Relaxed structures from a DFT study of one Ar atom in amorphous Nb2O5

They can include metastable forms, forms that only their symmetry keeps from distorting, and reference structures, such as a clean host or a free molecule. Many lattices were held, and may come from another functional. Learned potentials proposed many of the starting structures, and made any amorphous part.

A cell of the film (30 Nb and 75 O atoms), relaxed in r2SCAN+rVV10:
105
Lattice="11.51 -0.0138 0.5725 -0.0095 10.7479 0.6406 0.5719 0.6494 11.3502" pbc="T T T"
O 5.189 1.591 0.387
Nb 3.162 1.676 0.409
O 10.006 1.397 0.723
O 5.381 5.454 0.673
Nb 2.362 6.626 0.775
O 10.457 5.358 0.936
Nb 5.674 3.283 1.029
Nb 10.079 7.293 0.989
O 3.725 3.355 1.158
O 3.965 7.704 1.371
O 7.43 2.603 1.491
O 0.699 6.99 1.647
O 1.829 1.272 1.669
O 8.164 10.547 1.915
Nb 8.908 1.675 2.227
O 3.07 5.685 2.242
O 6.333 7.536 2.473
Nb 6.662 9.514 2.515
O 5.78 4.51 2.749
Nb 4.893 6.33 2.691
O 9.486 3.36 2.927
O 9.847 7.591 2.899
O 0.885 9.41 3.034
O 10.693 0.845 3.136
Nb 0.843 0.564 3.15
O 5.392 2.172 3.316
O 5.475 10.436 3.508
O 8.214 5.828 3.727
O 2.942 0.382 3.883
O 8.245 1.007 3.884
Nb 11.646 7.8 3.931
O 4.183 7.74 4.003
O 7.81 9.01 4.058
O 0.878 2.166 4.257
Nb 4.59 0.664 4.422
Nb 9.174 4.325 4.478
O 1.274 6.964 4.523
Nb 5.603 3.684 4.576
O 10.928 4.81 4.672
O 4.981 5.593 4.651
Nb 8.45 7.426 4.718
O 7.407 3.319 4.95
O 4.135 2.528 5.235
O 10.199 8.127 5.315
O 1.754 4.503 5.466
O 0.449 10.267 5.502
O 6.737 7.338 5.711
Nb 4.855 7.409 5.691
O 6.442 0.579 5.771
Nb 8.27 1.236 5.787
O 9.745 2.8 5.757
O 4.763 9.419 5.843
Nb 11.711 3.366 6.021
O 8.871 5.9 6.163
Nb 1.309 6.136 6.334
O 5.501 3.931 6.635
O 4.158 0.643 6.666
O 3.268 6.604 6.668
O 0.407 7.748 6.779
O 9.359 10.595 6.899
O 0.549 2.557 7.082
Nb 4.446 2.542 7.27
O 11.129 5.167 7.264
Nb 10.915 9.342 7.269
O 7.87 1.933 7.563
Nb 5.407 9.873 7.696
O 2.831 3.191 7.816
O 4.97 7.948 7.804
Nb 9.336 5.87 8.012
O 9.422 8.013 8.141
O 7.182 9.569 8.232
O 8.538 4.265 8.417
O 1.658 5.914 8.363
O 2.492 8.582 8.659
O 5.539 2.256 8.818
Nb 3.361 6.811 8.754
Nb 1.34 2.406 8.872
O 11.559 9.886 8.909
O 4.774 5.544 8.98
O 1.901 0.61 9.134
Nb 7.371 2.848 9.121
O 7.706 6.587 9.141
O 4.817 10.134 9.464
O 11.049 1.486 9.643
O 10.449 5.943 9.603
Nb 8.211 8.668 9.565
Nb 1.363 9.518 9.803
O 0.517 3.813 9.887
Nb 6.073 6.366 10.17
O 8.932 10.211 10.247
O 8.341 1.909 10.302
O 2.798 2.779 10.277
O 6.718 4.382 10.445
O 4.303 7.531 10.396
O 6.575 8.276 10.502
Nb 11.919 5.649 10.666
O 2.374 6.076 10.706
Nb 9.93 0.716 10.818
O 11.943 7.795 10.807
O 2.591 9.102 11.275
Nb 4.825 9.685 11.309
O 9.119 7.926 11.42
O 11.128 9.895 11.846
O 3.975 11.171 11.952
O 6.427 10.24 12.123

A cell of the film with one added Ar (1 Ar, 30 Nb and 75 O atoms), relaxed in r2SCAN+rVV10:
106
Lattice="11.51 -0.0138 0.5725 -0.0095 10.7479 0.6406 0.5719 0.6494 11.3502" pbc="T T T"
Nb 3.203 1.643 0.404
O 5.223 1.593 0.36
O 10.003 1.42 0.718
O 5.399 5.46 0.671
Nb 2.365 6.653 0.768
O 10.382 5.397 0.897
Nb 5.69 3.29 1.024
Nb 10.058 7.322 0.982
O 3.752 3.329 1.172
O 3.974 7.72 1.371
O 7.433 2.595 1.495
O 0.69 6.988 1.635
O 1.945 1.132 1.696
Ar 0.808 3.799 1.726
O 8.176 10.554 1.922
Nb 8.919 1.679 2.233
O 3.091 5.7 2.226
O 6.34 7.546 2.483
Nb 6.665 9.522 2.515
O 5.786 4.508 2.75
Nb 4.901 6.331 2.69
O 9.829 7.594 2.894
O 9.448 3.373 2.95
O 0.864 9.384 3.043
O 10.741 0.881 3.113
Nb 0.868 0.533 3.166
O 5.392 2.168 3.32
O 5.459 10.436 3.494
O 8.201 5.828 3.732
O 2.938 0.362 3.944
O 8.278 0.997 3.892
Nb 11.629 7.774 3.93
O 4.176 7.733 4
O 7.807 9.026 4.066
O 0.883 2.133 4.288
Nb 4.597 0.662 4.43
Nb 9.144 4.33 4.509
O 1.266 6.941 4.516
Nb 5.596 3.681 4.576
O 4.98 5.59 4.649
O 10.904 4.797 4.702
Nb 8.434 7.433 4.714
O 7.395 3.306 4.967
O 4.128 2.531 5.236
O 10.186 8.107 5.316
O 1.742 4.487 5.464
O 0.441 10.245 5.494
O 6.447 0.56 5.748
O 6.729 7.34 5.71
Nb 4.845 7.403 5.69
Nb 8.274 1.224 5.795
O 9.735 2.781 5.773
O 4.758 9.41 5.839
Nb 11.7 3.342 6.034
O 8.847 5.893 6.165
Nb 1.304 6.119 6.33
O 5.492 3.935 6.64
O 4.175 0.648 6.668
O 3.261 6.595 6.666
O 0.41 7.741 6.774
O 9.363 10.588 6.911
O 0.551 2.561 7.1
Nb 4.438 2.547 7.274
O 11.119 5.16 7.269
Nb 10.916 9.328 7.278
O 7.843 1.922 7.568
Nb 5.414 9.866 7.683
O 2.829 3.201 7.839
O 4.966 7.939 7.799
Nb 9.325 5.858 8.008
O 9.426 8.016 8.136
O 7.186 9.565 8.221
O 8.537 4.253 8.418
O 1.648 5.918 8.356
O 2.495 8.588 8.663
O 5.52 2.262 8.828
Nb 3.354 6.816 8.753
Nb 1.34 2.424 8.896
O 11.572 9.895 8.905
O 4.766 5.547 8.991
O 1.902 0.622 9.139
Nb 7.357 2.843 9.125
O 7.706 6.592 9.134
O 4.82 10.121 9.443
O 10.445 5.968 9.588
Nb 8.224 8.681 9.557
O 11.051 1.504 9.651
Nb 1.369 9.534 9.804
O 0.503 3.844 9.885
Nb 6.076 6.372 10.164
O 8.949 10.233 10.213
O 8.333 1.908 10.303
O 2.771 2.779 10.319
O 6.724 4.391 10.438
O 4.315 7.541 10.399
O 6.578 8.287 10.488
Nb 11.905 5.68 10.657
O 2.373 6.129 10.669
Nb 9.926 0.732 10.818
O 11.929 7.821 10.805
O 2.595 9.114 11.277
Nb 4.873 9.661 11.284
O 9.094 7.969 11.416
O 11.126 9.919 11.845
O 4.03 11.17 11.879
O 6.465 10.236 12.11

A cell of the film with one added Ar (1 Ar, 30 Nb and 75 O atoms), relaxed in r2SCAN+rVV10:
106
Lattice="11.51 -0.0138 0.5725 -0.0095 10.7479 0.6406 0.5719 0.6494 11.3502" pbc="T T T"
Nb 3.117 1.632 0.4
O 9.933 1.427 0.724
O 5.194 5.402 0.656
Ar 8.034 4.864 0.821
Nb 2.392 6.637 0.76
Nb 5.591 3.245 1.045
O 10.647 5.449 0.955
Nb 10.196 7.402 0.983
O 3.691 3.283 1.263
O 3.974 7.703 1.363
O 1.749 1.261 1.635
O 7.283 2.346 1.575
O 0.75 7.081 1.63
O 8.21 10.426 1.92
Nb 8.829 1.583 2.258
O 3.031 5.702 2.264
O 6.332 7.49 2.424
Nb 6.663 9.459 2.508
O 5.777 4.505 2.749
Nb 4.866 6.313 2.694
O 9.396 3.306 2.924
O 9.884 7.599 2.899
Nb 0.809 0.572 3.148
O 10.648 0.792 3.141
O 0.914 9.419 3.066
O 5.344 2.173 3.31
Nb 0.153 7.827 3.367
O 5.507 10.435 3.496
O 8.229 5.826 3.742
O 2.937 0.376 3.841
O 8.219 0.94 3.948
O 4.218 7.746 3.989
O 7.786 8.954 4.077
O 0.866 2.181 4.236
Nb 4.576 0.647 4.403
Nb 9.152 4.291 4.468
O 1.282 6.945 4.514
Nb 5.58 3.674 4.579
O 10.91 4.785 4.654
O 4.954 5.58 4.652
Nb 8.473 7.405 4.752
O 7.385 3.308 4.951
O 4.116 2.506 5.234
O 10.214 8.131 5.329
O 1.756 4.505 5.454
O 0.439 10.29 5.512
O 6.744 7.295 5.733
Nb 4.873 7.403 5.691
O 6.412 0.618 5.83
Nb 8.274 1.238 5.833
O 9.731 2.786 5.761
O 4.792 9.42 5.822
Nb 11.712 3.384 6.007
O 8.872 5.885 6.196
Nb 1.311 6.143 6.332
O 5.483 3.91 6.63
O 4.109 0.614 6.659
O 3.278 6.612 6.652
O 0.434 7.765 6.773
O 9.353 10.59 6.939
O 0.544 2.572 7.069
Nb 4.429 2.516 7.259
O 11.141 5.179 7.268
Nb 10.921 9.35 7.278
O 7.882 1.938 7.602
Nb 5.41 9.893 7.681
O 2.829 3.21 7.802
O 4.989 7.961 7.779
Nb 9.327 5.858 8.046
O 9.438 8.014 8.161
O 7.18 9.556 8.242
O 1.68 5.941 8.353
O 8.537 4.255 8.469
O 2.543 8.631 8.593
Nb 3.382 6.85 8.73
O 5.529 2.22 8.795
Nb 1.335 2.44 8.854
O 4.794 5.58 8.939
O 11.577 9.918 8.903
O 1.928 0.655 9.107
Nb 7.34 2.84 9.155
O 7.721 6.585 9.168
O 4.85 10.154 9.467
O 11.053 1.523 9.639
O 10.457 5.952 9.628
Nb 8.227 8.685 9.573
Nb 1.42 9.554 9.755
O 0.54 3.842 9.892
Nb 6.059 6.362 10.175
O 0.494 7.857 10.178
O 8.943 10.254 10.22
O 8.316 1.91 10.342
O 2.812 2.807 10.267
O 6.638 4.359 10.437
O 4.335 7.581 10.359
Nb 11.968 5.686 10.647
O 6.622 8.255 10.557
O 2.439 6.098 10.672
Nb 9.934 0.743 10.808
O 2.629 9.114 11.229
Nb 4.836 9.685 11.297
O 9.247 8.047 11.4
O 5.703 2.234 11.663
O 11.215 9.961 11.834
O 3.944 11.149 11.968
O 6.422 10.261 12.122

A cell of the film with one added Ar (1 Ar, 30 Nb and 75 O atoms), relaxed in r2SCAN+rVV10:
106
Lattice="11.51 -0.0138 0.5725 -0.0095 10.7479 0.6406 0.5719 0.6494 11.3502" pbc="T T T"
Nb 3.158 1.73 0.338
O 5.173 1.602 0.432
O 9.938 1.48 0.652
O 5.369 5.482 0.673
Nb 2.261 6.68 0.851
Nb 5.653 3.316 1.026
O 10.473 5.391 1.015
O 3.707 3.419 1.073
Nb 10.122 7.307 1.128
O 3.905 7.738 1.391
O 7.412 2.64 1.481
O 1.836 1.432 1.638
O 0.689 7.103 1.736
O 8.151 10.573 1.911
Nb 8.9 1.731 2.198
O 3.039 5.688 2.262
O 6.286 7.557 2.5
Nb 6.653 9.527 2.501
O 5.727 4.525 2.747
Nb 4.836 6.356 2.687
O 1.08 9.51 2.705
O 9.46 3.386 2.943
Nb 0.862 0.505 2.979
O 10.736 0.853 2.964
O 9.936 7.79 3.021
O 5.409 2.178 3.323
O 5.494 10.438 3.526
O 8.272 5.874 3.689
O 3.002 0.422 3.78
O 8.355 1.033 3.883
O 4.094 7.758 4.019
O 7.799 9.017 4.037
Nb 11.599 8.166 4.125
Nb 4.624 0.689 4.411
O 0.753 1.931 4.385
Nb 9.113 4.334 4.517
O 1.14 6.999 4.497
Nb 5.562 3.719 4.576
O 4.966 5.633 4.646
O 10.892 4.727 4.72
Nb 8.348 7.432 4.764
O 7.358 3.305 4.928
O 4.12 2.563 5.238
O 1.693 4.485 5.436
O 10.004 7.991 5.525
O 11.715 9.706 5.541
Nb 4.77 7.436 5.701
Nb 8.277 1.197 5.779
O 9.675 2.807 5.811
O 6.673 7.38 5.755
O 4.665 9.433 5.886
Nb 11.656 3.302 5.979
O 8.703 5.74 6.193
Nb 1.287 6.125 6.295
O 6.602 11.033 6.254
O 5.492 4.021 6.643
O 4.519 0.764 6.696
O 3.227 6.6 6.678
O 0.566 7.838 6.804
O 9.489 10.674 6.943
Ar 1.921 10.941 6.943
O 0.402 2.724 7.147
Nb 4.465 2.637 7.31
O 11.071 5.309 7.257
Nb 10.804 9.182 7.309
O 7.626 1.91 7.511
Nb 5.528 9.823 7.689
O 2.757 3.119 7.752
O 4.94 7.947 7.825
Nb 9.269 5.792 8.009
O 9.469 7.956 8.158
O 7.274 9.454 8.257
O 1.603 5.91 8.373
O 8.579 4.162 8.481
O 2.427 8.587 8.708
Nb 3.296 6.841 8.793
O 5.416 2.394 8.942
Nb 1.27 2.457 8.887
O 11.404 9.797 8.945
O 4.703 5.539 9.009
Nb 7.311 2.823 9.13
O 7.675 6.556 9.131
O 1.8 0.639 9.188
O 4.915 10.139 9.451
O 10.989 1.486 9.616
O 10.369 5.937 9.657
Nb 8.238 8.596 9.68
Nb 1.286 9.549 9.855
O 2.757 2.845 10.226
Nb 6.018 6.361 10.168
O 8.26 1.845 10.281
O 8.89 10.179 10.307
O 6.694 4.39 10.447
O 4.297 7.56 10.396
O 11.971 3.829 10.495
O 6.599 8.259 10.549
Nb 11.859 5.687 10.681
O 2.316 6.163 10.72
Nb 9.904 0.72 10.824
O 11.88 7.823 10.866
O 2.567 9.144 11.258
Nb 4.768 9.701 11.296
O 9.144 7.943 11.558
O 11.123 9.936 11.887
O 3.928 11.223 11.885
O 6.363 10.243 12.134
